Relaxed surfaces of Ti3Co2W5 (P4/mmm)

Miller indices refer to the conventional cell with roughly a = 3.1 Å, c = 15.2 Å. A slab's termination, or an adsorbate's site, needn't be the most stable one. Unless it was free, the lattice is the bulk crystal's, which may come from another functional.

A (001) slab (4 Co, 6 Ti and 10 W atoms, net moment 0.3 μB), relaxed in r2SCAN with the first 14 atoms held:
20
Lattice="3.1189 0 0 0 3.1189 0 0 0 44.1273" pbc="T T F"
Ti 0 0 11.72
W 1.559 1.559 13.345
W 0 0 14.913
W 1.559 1.559 16.524
W 0 0 18.134
W 1.559 1.559 19.702
Ti 0 0 21.327
Co 1.559 1.559 22.8
Ti 0 0 24.239
Co 1.559 1.559 25.677
Ti 0 0 27.15
W 1.559 1.559 28.775
W 0 0 30.343
W 1.559 1.559 31.953
Co 1.559 1.559 7.57
Ti 0 0 8.751
Co 1.559 1.559 10.315
W 0 0 33.563
W 1.559 1.559 35.16
Ti 0 0 36.689

A (105) slab (20 Co, 30 Ti and 50 W atoms), relaxed in r2SCAN:
100
Lattice="3.1189 0 0 0 43.8759 0 0 0 23.7634" pbc="T T F"
W 1.559 8.753 7.411
W 1.559 30.691 7.411
Ti 0 1.89 7.489
W 1.559 4.286 7.455
W 0 6.505 7.455
W 0 11.045 7.477
W 1.559 13.165 7.462
Ti 0 23.828 7.489
W 1.559 26.224 7.455
W 0 28.443 7.454
W 0 32.983 7.477
W 1.559 35.103 7.462
Ti 0 15.42 7.631
Ti 0 19.517 7.648
Ti 0 37.358 7.631
Ti 0 41.455 7.648
Co 1.559 21.639 7.802
Co 1.559 43.577 7.802
Co 1.559 17.486 7.972
Co 1.559 39.423 7.972
W 0 4.263 9.618
W 1.559 6.515 9.603
W 0 8.779 9.609
W 1.559 10.99 9.612
W 0 26.201 9.618
W 1.559 28.453 9.603
W 0 30.717 9.609
W 1.559 32.928 9.612
W 1.559 2.048 9.68
Ti 0 13.238 9.718
Co 1.559 15.309 9.744
Ti 0 21.685 9.689
W 1.559 23.986 9.68
Ti 0 35.176 9.718
Co 1.559 37.247 9.744
Ti 0 43.623 9.689
Ti 0 17.439 9.822
Co 1.559 19.572 9.785
Ti 0 39.377 9.822
Co 1.559 41.51 9.785
W 1.559 8.773 11.818
Co 1.559 13.175 11.807
W 1.559 30.711 11.818
Co 1.559 35.113 11.807
W 0 2.069 11.895
W 1.559 4.318 11.882
W 0 6.566 11.869
Ti 0 11.041 11.872
Ti 0 15.287 11.882
Ti 0 19.533 11.891
W 1.559 21.8 11.946
W 0 24.007 11.894
W 1.559 26.256 11.882
W 0 28.504 11.869
Ti 0 32.978 11.872
Ti 0 37.225 11.882
Ti 0 41.471 11.891
W 1.559 43.738 11.946
Co 1.559 17.399 11.957
Co 1.559 39.337 11.957
Ti 0 13.134 13.941
Ti 0 35.072 13.941
Co 1.559 11.001 13.979
Co 1.559 15.264 14.02
Ti 0 17.336 14.046
Co 1.559 32.939 13.979
Co 1.559 37.202 14.02
Ti 0 39.274 14.046
W 0 4.373 14.146
W 1.559 6.587 14.083
Ti 0 8.888 14.075
W 0 26.31 14.145
W 1.559 28.525 14.083
Ti 0 30.826 14.075
W 1.559 2.12 14.161
W 1.559 19.583 14.151
W 0 21.794 14.154
W 1.559 24.058 14.161
W 1.559 41.521 14.151
W 0 43.732 14.154
Co 1.559 13.088 15.791
Co 1.559 35.026 15.792
Co 1.559 8.934 15.962
Co 1.559 30.872 15.961
Ti 0 11.057 16.115
Ti 0 15.153 16.132
Ti 0 32.994 16.115
Ti 0 37.091 16.132
W 0 2.131 16.309
W 1.559 4.349 16.308
Ti 0 6.745 16.275
W 1.559 17.408 16.301
W 0 19.528 16.286
W 0 24.069 16.309
W 1.559 26.287 16.308
Ti 0 28.683 16.275
W 1.559 39.346 16.302
W 0 41.466 16.286
W 1.559 21.82 16.352
W 1.559 43.758 16.352

A (110) slab (20 Co, 30 Ti and 50 W atoms), relaxed in r2SCAN:
100
Lattice="4.4108 0 0 0 30.8597 0 0 0 23.5616" pbc="T T F"
Ti 0 2.98 7.414
W 2.205 4.638 7.396
W 0 6.137 7.384
W 2.205 7.715 7.356
W 0 9.293 7.384
W 2.205 10.792 7.396
Ti 0 12.45 7.414
Ti 0 18.41 7.414
W 2.205 20.068 7.396
W 0 21.567 7.384
W 2.205 23.145 7.356
W 0 24.723 7.384
W 2.205 26.222 7.396
Ti 0 27.88 7.414
Ti 0 0 7.542
Ti 0 15.43 7.542
Co 2.205 1.461 7.689
Co 2.205 13.969 7.689
Co 2.205 16.891 7.689
Co 2.205 29.399 7.689
W 2.205 6.117 9.546
W 0 7.715 9.533
W 2.205 9.313 9.546
W 2.205 21.547 9.546
W 0 23.145 9.533
W 2.205 24.743 9.546
Ti 2.205 0 9.644
Co 0 1.473 9.615
Ti 2.205 2.937 9.581
W 0 4.56 9.562
W 0 10.87 9.562
Ti 2.205 12.493 9.581
Co 0 13.956 9.615
Ti 2.205 15.43 9.644
Co 0 16.903 9.615
Ti 2.205 18.367 9.581
W 0 19.99 9.562
W 0 26.3 9.562
Ti 2.205 27.923 9.581
Co 0 29.386 9.615
Ti 0 0 11.781
Co 2.205 1.466 11.781
Ti 0 2.934 11.781
W 2.205 4.556 11.781
W 0 6.121 11.781
W 2.205 7.715 11.781
W 0 9.309 11.781
W 2.205 10.873 11.781
Ti 0 12.496 11.781
Co 2.205 13.964 11.781
Ti 0 15.43 11.781
Co 2.205 16.896 11.781
Ti 0 18.364 11.781
W 2.205 19.986 11.781
W 0 21.551 11.781
W 2.205 23.145 11.781
W 0 24.739 11.781
W 2.205 26.303 11.781
Ti 0 27.926 11.781
Co 2.205 29.394 11.781
Ti 2.205 0 13.918
Co 0 1.473 13.946
Co 0 13.956 13.946
Ti 2.205 15.43 13.918
Co 0 16.903 13.946
Co 0 29.386 13.946
Ti 2.205 2.937 13.98
W 0 4.56 14
W 2.205 6.117 14.015
W 0 7.715 14.029
W 2.205 9.313 14.015
W 0 10.87 14
Ti 2.205 12.493 13.98
Ti 2.205 18.367 13.98
W 0 19.99 14
W 2.205 21.547 14.015
W 0 23.145 14.029
W 2.205 24.743 14.015
W 0 26.3 14
Ti 2.205 27.923 13.98
Co 2.205 1.461 15.873
Co 2.205 13.969 15.873
Co 2.205 16.891 15.873
Co 2.205 29.399 15.873
Ti 0 0 16.02
Ti 0 15.43 16.02
Ti 0 2.98 16.147
Ti 0 12.45 16.147
Ti 0 18.41 16.147
Ti 0 27.88 16.147
W 2.205 4.638 16.166
W 0 6.137 16.178
W 2.205 7.715 16.205
W 0 9.293 16.178
W 2.205 10.792 16.166
W 2.205 20.068 16.166
W 0 21.567 16.178
W 2.205 23.145 16.205
W 0 24.723 16.178
W 2.205 26.222 16.166
